Relaxed point defects in Pt3Sn5Pb4O24 (P2)

Each is one defect in a periodic cell, named by the atoms that it adds and removes. Nearby atoms may have rearranged, and its site needn't be the most stable one. Unless it was free, the lattice is the bulk crystal's, which may come from another functional.

O in place of one Pt atom (O49Pb8Pt5Sn10, charge -4), loosely relaxed in r2SCAN:
72
Lattice="0.0036 0 9.5597 9.5604 0 0.0035 0 9.7822 0" pbc="T T T"
Sn 9.527 3.267 0.039
Pb 0.054 6.542 0.091
Pb 4.702 6.491 0.095
O 8.323 1.526 0.471
O 8.461 8.297 0.744
O 3.946 1.648 0.808
O 8.477 4.86 0.87
O 3.761 8.272 0.86
O 2.57 4.111 1.135
O 3.904 4.607 1.096
O 1.348 0.075 1.477
O 6.284 3.337 1.465
O 6.296 6.512 1.516
O 6.177 9.731 1.542
O 1.218 6.794 1.736
O 0.545 2.823 1.879
Pb 2.376 1.949 2.309
Pb 7.326 1.645 2.386
Pt 7.156 4.905 2.385
Sn 7.21 8.185 2.388
Sn 2.356 8.282 2.4
O 8.057 6.511 3.199
O 3.414 6.754 3.163
O 8.34 9.722 3.243
O 3.384 0.074 3.251
O 7.986 3.406 3.412
O 3.314 3.229 3.592
O 1 4.838 3.891
O 5.772 4.852 3.852
O 5.859 8.26 3.91
O 5.816 1.623 3.95
O 1.101 8.311 4.079
O 1.102 1.586 4.202
Sn 4.794 0.019 4.727
Sn 0.077 3.308 4.72
Pb 0.1 6.484 4.681
Pb 4.692 6.535 4.713
Pt 0.04 0.018 4.819
Sn 4.833 3.262 4.801
O 8.606 1.648 5.496
O 8.596 8.189 5.565
O 8.582 4.843 5.726
O 4.063 1.598 5.814
O 3.866 4.856 5.823
O 3.833 8.279 5.753
O 6.25 3.359 6.295
O 6.28 6.492 6.266
O 1.306 9.733 6.35
O 6.249 9.694 6.251
O 1.423 3.38 6.354
O 1.493 6.503 6.393
Pb 2.397 1.646 7.131
Pb 7.258 1.612 7.139
Pt 7.201 4.911 7.146
Sn 7.203 8.117 7.132
Pt 2.397 4.901 7.214
Sn 2.38 8.173 7.189
O 8.151 3.376 8.03
O 8.149 6.498 7.973
O 8.285 9.677 7.969
O 3.376 3.354 8.061
O 3.254 6.5 8.082
O 3.359 9.735 8.089
O 5.73 1.588 8.619
O 0.944 4.827 8.629
O 5.784 4.862 8.609
O 5.771 8.191 8.642
O 1.03 8.268 8.732
O 0.943 1.636 8.753
Pt 9.55 0.025 9.528
Sn 4.899 3.234 9.469
Sn 4.818 9.771 9.551

O in place of one Pt atom (O49Pb8Pt5Sn10, charge -6), loosely relaxed in r2SCAN:
72
Lattice="0.0036 0 9.5597 9.5604 0 0.0035 0 9.7822 0" pbc="T T T"
Pb 0.017 6.566 0.076
Pb 4.402 6.404 0.282
O 8.611 1.623 0.715
O 3.932 1.646 0.839
O 8.599 4.828 0.916
O 8.624 8.339 0.9
O 3.867 8.429 1.046
O 1.363 3.278 1.317
O 1.423 0.1 1.368
O 6.408 3.348 1.365
O 6.409 6.515 1.421
O 1.589 6.725 1.374
O 6.257 9.773 1.421
O 3.987 4.42 1.497
Sn 7.148 8.173 2.33
Pb 7.253 1.656 2.374
Pt 7.192 4.917 2.356
Sn 2.336 8.295 2.364
Pb 2.359 1.89 2.457
O 3.733 3.629 2.682
O 8.043 6.529 3.219
O 8.032 3.388 3.349
O 3.254 0.064 3.38
O 3.142 6.77 3.419
O 8.011 9.706 3.42
O 0.51 1.589 3.675
O 0.775 8.302 3.739
O 5.643 1.676 3.839
O 0.953 4.751 3.819
O 5.785 4.897 3.837
O 5.704 8.267 3.774
O 2.805 2.481 4.535
Pb 0.098 6.45 4.638
Sn 4.662 3.301 4.674
Pb 4.697 6.57 4.733
Pt 9.484 9.781 4.749
Sn 4.785 0.053 4.756
Sn 0.008 3.302 4.767
O 8.713 1.629 5.67
O 8.567 4.878 5.714
O 8.728 8.16 5.732
O 3.819 4.865 5.752
O 3.901 8.325 5.798
O 1.461 9.762 6.045
O 4.447 1.543 6.132
O 6.267 3.409 6.129
O 6.412 9.639 6.063
O 6.289 6.517 6.239
O 1.484 6.544 6.263
O 1.241 3.408 6.458
Pb 2.466 1.712 6.928
Pb 7.104 1.634 7.069
Pt 7.144 4.896 7.135
Pt 2.345 4.955 7.148
Sn 2.342 8.224 7.124
Sn 7.189 8.125 7.198
O 3.246 6.569 7.893
O 8.074 3.358 8.023
O 3.248 3.415 8.117
O 8.053 6.479 8.061
O 3.223 9.773 8.119
O 8.122 9.753 8.088
O 0.815 1.594 8.468
O 0.842 8.284 8.52
O 5.715 4.83 8.552
O 0.935 4.921 8.565
O 5.688 8.248 8.58
O 5.727 1.648 8.668
Sn 0.039 3.263 9.447
Sn 4.776 0.018 9.496
Pt 0.008 0.062 9.48
Sn 4.826 3.286 9.527

O in place of one Pt atom (O49Pb8Pt5Sn10, charge -3, atomic moments summing to 0.9 μB), loosely relaxed in r2SCAN:
72
Lattice="0.0036 0 9.5597 9.5604 0 0.0035 0 9.7822 0" pbc="T T T"
Sn 4.76 0.008 0.033
Sn 9.5 3.234 0.014
Pb 0.03 6.519 0.129
O 8.356 1.521 0.54
O 8.408 8.28 0.721
O 3.859 1.678 0.806
O 3.964 4.84 0.941
O 8.448 4.824 0.856
O 3.8 8.192 0.852
O 2.68 4.691 1.256
O 1.347 0.019 1.482
O 6.245 3.324 1.475
O 6.274 6.507 1.52
O 6.146 9.727 1.559
O 0.773 2.969 1.763
O 0.983 6.87 1.921
Pb 7.275 1.623 2.415
Pb 2.334 1.813 2.406
Pt 7.141 4.891 2.382
Sn 2.377 8.221 2.375
Sn 7.207 8.166 2.399
O 3.401 0.022 3.232
O 8.015 6.48 3.238
O 8.332 9.704 3.248
O 3.489 3.24 3.315
O 8.038 3.385 3.346
O 3.278 6.685 3.272
O 1.049 4.718 3.909
O 5.784 4.851 3.871
O 5.826 8.235 3.901
O 5.815 1.606 3.99
O 1.176 8.352 4.128
O 1.053 1.612 4.208
Pb 0.232 6.47 4.514
Sn 4.789 0 4.746
Pb 4.691 6.519 4.722
Pt 0.036 0.002 4.831
Sn 0.005 3.31 4.81
Sn 4.8 3.263 4.769
O 8.571 1.623 5.505
O 8.639 8.143 5.523
O 8.57 4.886 5.697
O 3.978 1.612 5.75
O 3.825 4.819 5.802
O 3.841 8.269 5.772
O 6.26 9.683 6.227
O 6.238 3.348 6.274
O 6.225 6.489 6.338
O 1.407 3.368 6.405
O 1.487 6.471 6.387
O 1.3 9.732 6.363
Pb 7.218 1.601 7.142
Pt 7.208 4.899 7.123
Sn 7.279 8.116 7.07
Pb 2.39 1.635 7.174
Pt 2.399 4.89 7.236
Sn 2.353 8.151 7.175
O 8.191 3.361 7.972
O 8.124 6.48 7.993
O 8.289 9.686 7.964
O 3.341 3.354 8.148
O 3.274 6.499 8.087
O 3.342 9.71 8.103
O 5.708 1.583 8.645
O 5.81 4.816 8.609
O 5.83 8.308 8.594
O 0.915 1.596 8.743
O 1.03 4.818 8.736
O 1.014 8.224 8.752
Pb 4.929 6.59 9.432
Sn 4.885 3.222 9.506
Pt 9.538 9.773 9.534

O in place of one Sn atom (O49Pb8Pt6Sn9, charge +2), loosely relaxed in r2SCAN:
72
Lattice="0.0036 0 9.5597 9.5604 0 0.0035 0 9.7822 0" pbc="T T T"
Pt 0.002 0.043 0
Pb 4.783 6.233 0.003
Pb 0 6.556 -0.001
Sn 4.781 9.506 0.001
O 3.793 1.559 0.506
O 8.792 1.637 0.943
O 8.64 4.861 1.01
O 3.824 8.037 0.965
O 8.732 8.288 0.998
O 3.771 4.768 1.152
O 1.551 9.774 1.283
O 6.376 3.526 1.43
O 1.472 3.409 1.479
O 6.379 6.48 1.489
O 6.182 9.668 1.496
O 1.486 6.483 1.568
Pb 7.139 1.675 2.327
Pb 2.36 1.678 2.393
Pt 2.381 4.928 2.425
Pt 7.209 4.906 2.416
Sn 2.361 8.18 2.38
Sn 7.209 8.175 2.42
O 8.065 6.514 3.273
O 3.358 9.761 3.261
O 8.095 0 3.412
O 3.24 3.391 3.381
O 8.08 3.377 3.353
O 3.161 6.507 3.36
O 5.612 1.672 3.841
O 0.933 4.86 3.791
O 5.737 4.855 3.78
O 0.872 8.306 3.809
O 0.828 1.625 3.876
O 5.751 8.23 3.875
Sn 4.788 0.029 4.781
Pt 9.56 0.047 4.777
Sn 4.789 3.296 4.781
Sn 9.56 3.296 4.772
Pb 4.781 6.543 4.784
Pb 0.003 6.562 4.779
O 8.74 1.628 5.68
O 3.961 1.671 5.719
O 3.821 8.234 5.694
O 8.679 8.307 5.738
O 3.839 4.849 5.793
O 8.623 4.857 5.753
O 1.463 9.769 6.145
O 1.481 3.381 6.188
O 6.315 3.386 6.2
O 6.404 6.502 6.203
O 1.514 6.512 6.276
O 6.208 9.761 6.309
Pt 2.355 4.9 7.141
Pt 7.192 4.926 7.139
Sn 2.36 8.17 7.148
Pb 2.408 1.666 7.204
Pb 7.219 1.672 7.17
Sn 7.203 8.176 7.183
O 8.097 6.487 7.979
O 8.103 3.41 8.078
O 3.135 3.502 8.147
O 3.188 6.47 8.075
O 3.38 9.674 8.068
O 8.014 9.767 8.285
O 5.822 4.771 8.436
O 0.916 4.867 8.541
O 0.765 1.63 8.604
O 5.74 8.034 8.598
O 0.838 8.286 8.568
O 5.804 1.553 9.065
O 4.768 2.447 9.498
Sn 0.013 3.307 9.555

O in place of one Sn atom (O49Pb8Pt6Sn9, charge -2, atomic moments summing to 1.8 μB), loosely relaxed in r2SCAN:
72
Lattice="0.0036 0 9.5597 9.5604 0 0.0035 0 9.7822 0" pbc="T T T"
Sn 4.755 3.28 0.028
Pb 0.034 6.356 0.015
Pb 4.781 6.512 0.008
Sn 4.783 9.779 0.022
O 3.895 1.635 0.879
O 8.657 8.141 0.936
O 3.884 4.845 1.043
O 3.893 8.197 0.996
O 9.002 1.436 1.119
O 8.66 4.904 1.26
O 1.492 9.575 1.278
O 6.303 3.372 1.428
O 1.495 3.559 1.399
O 6.267 9.727 1.431
O 1.586 6.504 1.547
O 6.325 6.499 1.508
Pb 2.029 1.693 2.084
Pb 7.314 1.65 2.329
Pt 2.423 4.89 2.435
Pt 7.151 4.918 2.428
Sn 2.412 8.161 2.434
Sn 7.206 8.169 2.389
O 3.228 0.031 3.272
O 3.213 3.278 3.328
O 8.039 3.385 3.408
O 3.206 6.536 3.393
O 7.928 6.501 3.385
O 8.041 9.703 3.489
O 5.648 8.225 3.746
O 0.955 4.826 3.808
O 5.677 4.812 3.799
O 0.84 8.256 3.813
O 0.81 1.59 3.903
O 5.694 1.634 3.862
Sn 4.704 0.018 4.687
Sn 4.722 3.241 4.72
Sn 0.022 3.273 4.784
Pb 0.015 6.506 4.771
Pb 4.791 6.519 4.781
Pt 9.55 9.774 4.805
O 3.929 1.626 5.741
O 8.753 1.609 5.738
O 3.833 8.232 5.706
O 3.896 4.811 5.756
O 8.622 4.826 5.776
O 8.706 8.221 5.767
O 1.492 9.726 6.124
O 6.275 3.323 6.188
O 1.499 3.387 6.228
O 1.584 6.488 6.24
O 6.347 6.528 6.233
O 6.21 9.608 6.159
Pb 7.072 1.526 7.058
Pt 7.124 4.906 7.124
Pt 2.435 4.919 7.151
Sn 7.222 8.134 7.205
Sn 2.366 8.168 7.155
Pb 2.31 1.641 7.255
O 3.313 6.517 8.002
O 3.342 3.375 8.091
O 7.996 3.375 8.069
O 8.006 6.444 8.051
O 3.365 9.67 8.115
O 8.077 9.734 8.18
O 0.819 8.145 8.516
O 5.717 4.832 8.571
O 1.146 4.879 8.569
O 5.738 8.206 8.618
O 5.692 1.651 8.677
O 0.91 1.488 8.769
O 8.879 3.541 8.994
Pt 0.015 9.695 9.545

O in place of one Sn atom (O49Pb8Pt6Sn9, charge -4), loosely relaxed in r2SCAN:
72
Lattice="0.0036 0 9.5597 9.5604 0 0.0035 0 9.7822 0" pbc="T T T"
Sn 4.803 0.014 0.011
Sn 4.797 3.28 0.025
Pb 0.048 6.255 0.02
Pt 0.026 9.657 0.014
O 3.869 1.642 0.845
O 8.589 8.111 0.871
O 3.845 4.843 0.976
O 3.897 8.21 0.953
O 9.075 1.358 1.239
O 8.635 4.906 1.245
O 1.469 9.511 1.34
O 1.413 3.594 1.455
O 6.284 6.518 1.549
O 6.256 9.756 1.456
O 6.2 3.388 1.554
O 1.597 6.52 1.576
Pb 1.98 1.692 1.979
Pb 7.321 1.681 2.31
Pt 2.442 4.895 2.429
Sn 7.211 8.187 2.383
Pt 7.14 4.946 2.46
Sn 2.472 8.154 2.457
O 3.279 0.051 3.232
O 3.237 3.252 3.263
O 3.331 6.53 3.315
O 8.055 3.401 3.404
O 7.936 6.534 3.392
O 8.08 9.703 3.466
O 1.023 4.847 3.847
O 5.65 4.837 3.824
O 5.655 8.257 3.751
O 0.912 1.589 3.901
O 5.736 1.647 3.913
O 0.918 8.228 3.853
Sn 4.706 0.04 4.699
Sn 0.064 3.269 4.744
Sn 4.682 3.263 4.707
Pt 0.032 0.004 4.775
Pb 0.008 6.512 4.783
Pb 4.814 6.542 4.812
O 3.747 8.25 5.643
O 3.905 1.638 5.738
O 8.789 1.608 5.655
O 3.819 4.85 5.693
O 8.602 4.814 5.692
O 8.708 8.252 5.742
O 1.51 3.382 6.224
O 6.156 3.393 6.191
O 6.184 9.6 6.196
O 1.464 9.758 6.172
O 1.55 6.494 6.27
O 6.291 6.603 6.299
Pb 7.064 1.587 6.994
Pt 7.146 4.888 7.098
Pt 2.421 4.922 7.155
Sn 2.352 8.176 7.162
Sn 7.274 8.159 7.234
Pb 2.294 1.663 7.299
O 8.219 3.352 7.856
O 8.088 6.438 7.974
O 3.316 6.526 8
O 3.381 3.39 8.072
O 3.405 9.667 8.083
O 8.14 9.763 8.16
O 1.017 4.793 8.488
O 0.834 8.123 8.526
O 5.79 4.828 8.614
O 5.721 1.657 8.721
O 5.796 8.219 8.664
O 1.057 1.462 8.949
O 8.223 3.182 9.176
Pb 4.808 6.513 9.552

O in place of one Sn atom (O49Pb8Pt6Sn9, charge -6), loosely relaxed in r2SCAN:
72
Lattice="0.0036 0 9.5597 9.5604 0 0.0035 0 9.7822 0" pbc="T T T"
Sn 4.778 0.014 0.024
Sn 4.783 3.284 0.035
Pb 0.078 6.254 0.026
Pt 0.049 9.645 0.011
O 3.844 1.647 0.863
O 8.622 8.101 0.892
O 3.844 4.83 0.997
O 3.944 8.218 1.007
O 8.593 4.934 1.208
O 1.572 9.471 1.244
O 9.184 1.298 1.325
O 1.409 3.641 1.425
O 6.289 9.765 1.419
O 1.645 6.525 1.548
O 6.174 3.429 1.578
O 6.273 6.537 1.6
Pb 1.897 1.702 1.92
Pb 7.332 1.714 2.264
Pt 2.45 4.897 2.435
Sn 7.22 8.209 2.382
Pt 7.136 4.97 2.477
Sn 2.507 8.158 2.473
O 3.272 0.048 3.278
O 3.205 3.253 3.295
O 8.075 3.418 3.403
O 3.312 6.523 3.367
O 7.924 6.554 3.41
O 8.054 9.725 3.491
O 5.651 8.264 3.734
O 1.007 4.845 3.825
O 5.648 4.839 3.832
O 0.893 8.255 3.788
O 0.904 1.595 3.889
O 5.72 1.659 3.9
Sn 4.719 0.047 4.695
Sn 0.064 3.272 4.748
Sn 4.679 3.258 4.704
Pt 0.034 0.014 4.766
Pb 0.013 6.516 4.774
Pb 4.84 6.55 4.82
O 8.825 1.605 5.699
O 8.628 4.8 5.723
O 3.855 4.85 5.726
O 3.781 8.245 5.671
O 3.94 1.637 5.763
O 8.731 8.268 5.766
O 1.497 9.749 6.127
O 1.542 3.388 6.18
O 6.185 3.39 6.159
O 1.572 6.497 6.236
O 6.206 9.573 6.158
O 6.331 6.587 6.3
Pb 7.042 1.57 6.99
Pt 2.414 4.926 7.145
Pt 7.166 4.86 7.111
Sn 2.35 8.173 7.15
Sn 7.298 8.158 7.248
Pb 2.292 1.665 7.284
O 8.188 3.31 7.911
O 8.086 6.423 8.003
O 3.246 6.527 8.03
O 3.348 3.403 8.091
O 3.374 9.648 8.104
O 8.126 9.769 8.2
O 0.962 4.788 8.428
O 0.776 8.117 8.462
O 5.79 4.781 8.577
O 5.804 8.274 8.633
O 5.66 1.653 8.696
O 1.039 1.464 8.931
O 8.027 3.092 9.224
Pb 4.841 6.508 9.523

O in place of one Sn atom (O49Pb8Pt6Sn9, charge +1, atomic moments summing to 0.9 μB), loosely relaxed in r2SCAN:
72
Lattice="0.0036 0 9.5597 9.5604 0 0.0035 0 9.7822 0" pbc="T T T"
Sn 0.002 3.308 0
Pb 4.765 6.259 0.036
Pb 0 6.553 0.007
O 3.792 1.556 0.495
O 8.794 1.635 0.944
O 8.645 4.861 1.002
O 3.825 8.06 0.97
O 8.727 8.285 0.994
O 3.759 4.747 1.128
O 1.557 9.774 1.28
O 6.396 3.504 1.419
O 1.463 3.405 1.485
O 6.382 6.484 1.48
O 6.179 9.665 1.494
O 1.49 6.499 1.564
Pb 7.141 1.676 2.331
Pb 2.364 1.678 2.384
Pt 2.375 4.93 2.425
Pt 7.213 4.904 2.419
Sn 2.355 8.185 2.385
Sn 7.212 8.179 2.423
O 8.052 6.532 3.291
O 3.354 9.761 3.269
O 8.077 0.007 3.411
O 3.24 3.381 3.378
O 8.071 3.375 3.372
O 3.161 6.517 3.359
O 5.602 1.665 3.843
O 0.925 4.867 3.801
O 5.722 4.852 3.783
O 0.872 8.307 3.807
O 0.833 1.632 3.87
O 5.739 8.231 3.868
Sn 4.782 0.026 4.786
Pt 0.001 0.051 4.773
Sn 0.003 3.297 4.765
Sn 4.785 3.297 4.775
Pb 4.783 6.536 4.778
Pb 0.005 6.569 4.776
O 8.745 1.635 5.688
O 3.965 1.674 5.735
O 3.832 8.227 5.702
O 8.685 8.305 5.747
O 3.852 4.847 5.791
O 8.622 4.859 5.767
O 1.482 9.764 6.144
O 1.48 3.377 6.19
O 6.314 3.373 6.196
O 6.412 6.508 6.197
O 1.523 6.515 6.275
O 6.208 9.753 6.306
Pt 2.356 4.898 7.147
Pt 7.198 4.925 7.133
Sn 2.362 8.167 7.149
Pb 2.391 1.657 7.199
Pb 7.216 1.669 7.167
Sn 7.208 8.171 7.181
O 8.097 6.491 7.985
O 8.108 3.4 8.07
O 3.199 6.472 8.085
O 3.385 9.669 8.063
O 3.127 3.494 8.153
O 8.01 9.763 8.28
O 5.823 4.784 8.404
O 0.91 4.865 8.549
O 0.769 1.635 8.61
O 5.735 8.031 8.597
O 0.84 8.279 8.568
O 5.816 1.544 9.054
O 4.778 2.448 9.489
Pt 0.005 0.042 9.558
Sn 4.791 9.52 9.553

O in place of one Sn atom (O49Pb8Pt6Sn9, charge -3, atomic moments summing to 0.9 μB), loosely relaxed in r2SCAN:
72
Lattice="0.0036 0 9.5597 9.5604 0 0.0035 0 9.7822 0" pbc="T T T"
Sn 4.787 0.003 0.029
Sn 4.771 3.277 0.035
Pb 0.017 6.275 0.023
Pb 4.793 6.513 0.007
O 3.893 1.639 0.879
O 8.661 8.123 0.942
O 3.931 8.197 1.018
O 3.906 4.845 1.054
O 9.057 1.386 1.185
O 1.529 9.549 1.239
O 6.354 3.379 1.398
O 1.524 3.576 1.357
O 8.738 4.946 1.378
O 6.289 9.748 1.423
O 1.631 6.511 1.526
O 6.359 6.503 1.489
Pb 1.97 1.694 2.038
Pb 7.338 1.666 2.331
Pt 2.43 4.885 2.434
Sn 2.421 8.155 2.438
Sn 7.212 8.178 2.385
Pt 7.152 4.934 2.458
O 3.203 0.033 3.269
O 3.178 3.25 3.323
O 3.184 6.533 3.418
O 8.009 3.39 3.461
O 7.87 6.519 3.454
O 8.019 9.707 3.518
O 5.595 4.804 3.748
O 5.62 8.234 3.713
O 5.676 1.629 3.849
O 0.961 4.82 3.814
O 0.817 8.26 3.79
O 0.794 1.599 3.899
Sn 4.684 0.019 4.675
Sn 4.694 3.23 4.701
Sn 0.025 3.276 4.802
Pb 0.02 6.505 4.764
Pb 4.792 6.519 4.773
Pt 9.549 9.778 4.808
O 3.923 1.619 5.743
O 3.885 4.808 5.715
O 3.81 8.237 5.688
O 8.775 1.605 5.767
O 8.62 4.83 5.772
O 8.726 8.223 5.783
O 1.497 9.736 6.12
O 6.255 3.315 6.163
O 1.497 3.392 6.245
O 1.579 6.49 6.246
O 6.327 6.554 6.233
O 6.21 9.602 6.154
Pb 7.06 1.525 7.046
Pt 2.462 4.93 7.15
Pt 7.103 4.902 7.099
Sn 7.234 8.133 7.214
Sn 2.356 8.171 7.16
Pb 2.308 1.651 7.271
O 7.953 3.372 8.024
O 7.992 6.427 8.036
O 3.354 6.532 7.977
O 3.377 3.378 8.079
O 3.368 9.661 8.123
O 8.068 9.736 8.191
O 0.797 8.121 8.491
O 5.71 4.831 8.562
O 1.198 4.888 8.596
O 5.75 8.215 8.628
O 5.689 1.646 8.673
O 0.934 1.468 8.797
O 8.829 3.609 8.979
Pt 0.025 9.663 9.546

Pb in place of one O atom (O47Pb9Pt6Sn10, charge +2), loosely relaxed in r2SCAN:
72
Lattice="0.0036 0 9.5597 9.5604 0 0.0035 0 9.7822 0" pbc="T T T"
Pb 4.799 6.529 0.062
Pb 9.503 6.508 0.069
O 8.657 1.634 0.659
O 8.589 8.278 0.846
O 8.575 4.749 0.863
O 3.865 4.814 0.936
O 3.858 8.257 0.897
O 1.646 3.344 1.269
O 1.513 9.685 1.276
O 6.157 3.342 1.46
O 6.173 9.707 1.454
O 1.497 6.476 1.589
O 6.31 6.495 1.567
Pb 3.812 1.671 2.007
Pb 7.18 1.626 2.306
Pt 7.205 4.86 2.347
Pt 2.417 4.856 2.362
Sn 2.391 8.177 2.376
Sn 7.237 8.152 2.43
Pb 0.781 1.627 2.475
O 8.218 6.445 3.073
O 8.202 3.305 3.204
O 8.3 9.773 3.247
O 3.32 3.306 3.323
O 3.258 6.49 3.255
O 3.353 9.762 3.301
O 5.53 1.644 3.73
O 1.014 4.727 3.82
O 5.815 4.826 3.831
O 5.786 8.241 3.867
O 1.062 8.302 3.995
O 1.243 1.592 4.749
Pb 0.114 6.495 4.693
Sn 4.794 3.325 4.813
Pb 4.779 6.514 4.76
Sn 4.773 9.758 4.818
Sn 9.542 3.285 4.947
Pt 0.008 9.771 4.898
O 8.468 8.185 5.406
O 8.476 1.584 5.508
O 8.49 4.876 5.567
O 4.025 1.654 5.735
O 3.764 4.842 5.698
O 3.77 8.219 5.677
O 6.181 3.367 6.346
O 6.296 6.494 6.268
O 6.175 9.713 6.315
O 1.487 6.477 6.376
O 1.292 3.485 6.517
O 1.17 9.566 6.467
Pb 2.28 1.608 6.939
Pt 7.226 4.926 7.091
Sn 7.26 8.123 7.071
Pb 7.182 1.628 7.195
Pt 2.427 4.93 7.215
Sn 2.4 8.115 7.215
O 8.234 6.489 7.842
O 8.21 3.385 7.926
O 3.341 3.316 8.043
O 3.422 6.504 7.981
O 3.376 9.743 8.037
O 8.175 9.705 8.055
O 5.929 4.961 8.609
O 5.881 8.101 8.594
O 0.97 1.566 8.653
O 1.096 4.948 8.677
O 0.999 8.171 8.736
O 5.64 1.648 8.823
Sn 4.885 3.451 9.319
Sn 4.902 9.631 9.347
Sn 0.126 3.314 9.354
Pt 0.037 9.747 9.464

Pb in place of one O atom (O47Pb9Pt6Sn10, charge +4), loosely relaxed in r2SCAN:
72
Lattice="0.0036 0 9.5597 9.5604 0 0.0035 0 9.7822 0" pbc="T T T"
Pb 0.004 6.508 0.055
Pb 4.683 6.524 0.06
O 3.995 4.759 1.045
O 4.004 8.307 1.034
O 8.725 8.267 1.034
O 9.053 1.611 1.072
O 8.668 4.797 1.07
O 1.583 9.628 1.144
O 1.627 3.42 1.24
O 6.288 0.064 1.433
O 6.324 3.251 1.422
O 1.689 6.481 1.444
O 6.383 6.469 1.396
Pb 4.489 1.716 2.039
Pb 1.667 1.606 2.257
Pt 2.449 4.854 2.373
Pt 7.13 4.875 2.394
Sn 7.126 8.139 2.378
Sn 2.452 8.155 2.42
Pb 7.568 1.615 2.593
O 3.245 0.105 3.307
O 3.222 3.219 3.336
O 7.932 6.473 3.313
O 3.188 6.462 3.36
O 7.995 3.445 3.497
O 7.978 9.614 3.618
O 0.926 4.767 3.701
O 5.596 4.8 3.716
O 0.835 8.295 3.734
O 5.559 8.259 3.72
O 0.408 1.627 3.821
O 5.623 1.647 3.836
Pb 0.062 6.498 4.685
Pb 4.822 6.517 4.793
Sn 0.009 3.335 4.92
Sn 4.742 3.324 4.898
Sn 4.739 9.747 4.885
Pt 9.561 9.75 4.856
O 4.037 1.641 5.81
O 3.869 8.177 5.804
O 8.872 1.59 5.87
O 3.915 4.878 5.886
O 8.766 4.876 5.887
O 8.936 8.204 5.879
O 1.595 9.747 6.045
O 1.648 3.357 6.141
O 6.577 6.511 6.061
O 6.37 3.363 6.156
O 1.62 6.449 6.199
O 6.312 9.683 6.213
Pt 7.217 4.934 7.124
Sn 7.314 8.12 7.145
Pb 2.378 1.623 7.197
Pb 7.193 1.626 7.151
Pt 2.396 4.904 7.196
Sn 2.299 8.134 7.151
O 8.037 6.465 8.087
O 3.236 3.351 8.219
O 3.051 6.514 8.22
O 3.264 9.683 8.184
O 7.848 3.378 8.264
O 7.927 9.738 8.336
O 5.66 5.033 8.351
O 0.706 1.606 8.547
O 0.855 4.846 8.475
O 5.724 8.035 8.459
O 0.674 8.243 8.458
O 5.497 1.639 8.648
Sn 4.977 3.468 9.288
Sn 4.956 9.61 9.316
Sn 9.52 3.326 9.454
Pt 9.538 9.759 9.519

Pb in place of one O atom (O47Pb9Pt6Sn10, charge +3, atomic moments summing to 0.9 μB), loosely relaxed in r2SCAN:
72
Lattice="0.0036 0 9.5597 9.5604 0 0.0035 0 9.7822 0" pbc="T T T"
Pb 4.778 6.524 0.074
Pb 9.518 6.508 0.06
O 8.707 1.619 0.739
O 8.564 4.759 0.846
O 8.575 8.269 0.828
O 3.861 4.801 0.944
O 3.852 8.267 0.906
O 1.587 3.369 1.303
O 1.47 9.672 1.282
O 6.176 3.33 1.47
O 6.182 9.716 1.47
O 1.503 6.486 1.59
O 6.295 6.476 1.591
Pb 3.865 1.673 2.035
Pt 7.219 4.854 2.349
Pb 0.826 1.639 2.395
Pb 7.174 1.624 2.35
Pt 2.415 4.862 2.376
Sn 7.238 8.144 2.419
Sn 2.404 8.169 2.399
O 8.228 6.447 3.068
O 8.346 0.004 3.22
O 8.264 3.284 3.18
O 3.288 6.476 3.236
O 3.312 3.309 3.329
O 3.354 9.761 3.302
O 5.523 1.645 3.756
O 1.025 4.744 3.841
O 5.834 4.81 3.842
O 5.806 8.254 3.873
O 1.056 8.3 3.988
O 1.171 1.608 4.538
Pb 0.101 6.503 4.701
Sn 4.772 3.334 4.828
Pb 4.806 6.511 4.751
Sn 4.76 9.747 4.831
Sn 9.533 3.301 4.948
Pt 0.003 9.779 4.872
O 8.488 8.206 5.434
O 8.489 1.591 5.506
O 8.477 4.878 5.57
O 3.986 1.649 5.722
O 3.762 4.86 5.7
O 3.764 8.199 5.667
O 6.297 6.498 6.279
O 6.158 9.701 6.33
O 6.154 3.367 6.358
O 1.477 6.47 6.373
O 1.233 9.643 6.411
O 1.319 3.436 6.487
Pb 2.339 1.615 7.031
Pt 7.212 4.927 7.095
Sn 7.266 8.118 7.092
Pb 7.16 1.622 7.161
Pt 2.424 4.924 7.21
Sn 2.388 8.118 7.194
O 8.241 6.476 7.838
O 8.184 3.366 7.918
O 3.385 6.503 7.997
O 3.352 3.331 8.066
O 3.38 9.722 8.057
O 8.163 9.721 8.057
O 5.929 4.972 8.619
O 5.892 8.081 8.623
O 0.954 1.575 8.673
O 1.096 4.926 8.675
O 0.944 8.185 8.673
O 5.641 1.642 8.819
Sn 0.078 3.323 9.334
Sn 4.911 3.449 9.331
Sn 4.918 9.622 9.355
Pt 0.016 9.743 9.458
